Relaxed surfaces of Sb2Te2Se (R-3m)

Miller indices refer to the conventional cell with roughly a = 4.2 Å, c = 29.9 Å. A slab's termination, or an adsorbate's site, needn't be the most stable one. Unless it was free, the lattice is the bulk crystal's, which may come from another functional.

A (0001) slab (2 Sb, 1 Se and 2 Te atoms), relaxed in r2SCAN+rVV10:
5
Lattice="4.1993 0 0 -2.0996 3.6367 0 0 0 21.3127" pbc="T T F"
Te 0 0 7.145
Sb 2.1 1.212 8.872
Se 0 2.424 10.656
Sb 0 0 12.441
Te 2.1 1.212 14.168

A (0001) slab with H added as an adsorbate (1 H, 6 Sb, 3 Se and 6 Te atoms, net moment 0.4 μB), relaxed in r2SCAN+rVV10 with the first 9 atoms held:
16
Lattice="0 7.2734 0 -6.2989 3.6367 0 0 0 21.3127" pbc="T T F"
Te 0 0 5.895
Te -2.1 3.637 5.895
Te -4.199 7.273 5.895
Sb -2.1 1.212 7.622
Sb -4.199 4.849 7.622
Sb 0 4.849 7.622
Se -4.199 2.424 9.406
Se 0 2.424 9.406
Se -2.1 6.061 9.406
Sb -2.101 3.637 10.996
Sb -4.198 7.27 10.996
Sb -0.009 7.267 12.588
Te 0 4.366 12.991
Te -3.788 5.084 12.987
Te -2.517 8.724 12.991
H -6.298 3.636 14.301

A (0001) slab with H added as an adsorbate (1 H, 6 Sb, 3 Se and 6 Te atoms), relaxed in r2SCAN+rVV10 with the first 9 atoms held:
16
Lattice="0 7.2734 0 -6.2989 3.6367 0 0 0 21.3127" pbc="T T F"
Te 0 0 5.895
Te -2.1 3.637 5.895
Te -4.199 7.273 5.895
Sb -2.1 1.212 7.622
Sb -4.199 4.849 7.622
Sb 0 4.849 7.622
Se -4.199 2.424 9.406
Se 0 2.424 9.406
Se -2.1 6.061 9.406
Sb -2.033 3.598 11.171
Sb -4.199 7.318 11.174
Sb -0.04 7.252 11.183
Te -2.127 1.232 12.892
Te -0.029 4.86 12.892
Te -4.374 4.953 13.097
H -5.727 5.769 13.76

A (0001) slab with H added as an adsorbate (1 H, 6 Sb, 3 Se and 6 Te atoms, net moment 1 μB), relaxed in r2SCAN+rVV10 with the first 9 atoms held:
16
Lattice="0 7.2734 0 -6.2989 3.6367 0 0 0 21.3127" pbc="T T F"
Te 0 0 5.895
Te -2.1 3.637 5.895
Te -4.199 7.273 5.895
Sb -2.1 1.212 7.622
Sb -4.199 4.849 7.622
Sb 0 4.849 7.622
Se -4.199 2.424 9.406
Se 0 2.424 9.406
Se -2.1 6.061 9.406
Sb -2.075 3.631 11.192
Sb -4.235 7.334 11.19
Sb -0.064 7.285 11.19
Te -0.043 4.886 12.902
Te -2.151 8.507 12.902
Te -4.413 4.97 13.134
H -5.748 5.742 13.883

A (0001) slab with H added as an adsorbate (1 H, 6 Sb, 3 Se and 6 Te atoms, net moment 0.9 μB), relaxed in r2SCAN+rVV10 with the first 9 atoms held:
16
Lattice="0 7.2734 0 -6.2989 3.6367 0 0 0 21.3127" pbc="T T F"
Te 0 0 5.895
Te -2.1 3.637 5.895
Te -4.199 7.273 5.895
Sb -2.1 1.212 7.622
Sb -4.199 4.849 7.622
Sb 0 4.849 7.622
Se -4.199 2.424 9.406
Se 0 2.424 9.406
Se -2.1 6.061 9.406
H -1.264 3.153 10.274
Sb -0.152 0.095 11.259
Sb -4.355 7.364 11.258
Sb -2.458 3.849 11.515
Te -0.149 4.949 12.967
Te -2.258 8.57 12.965
Te -4.717 5.15 13.216
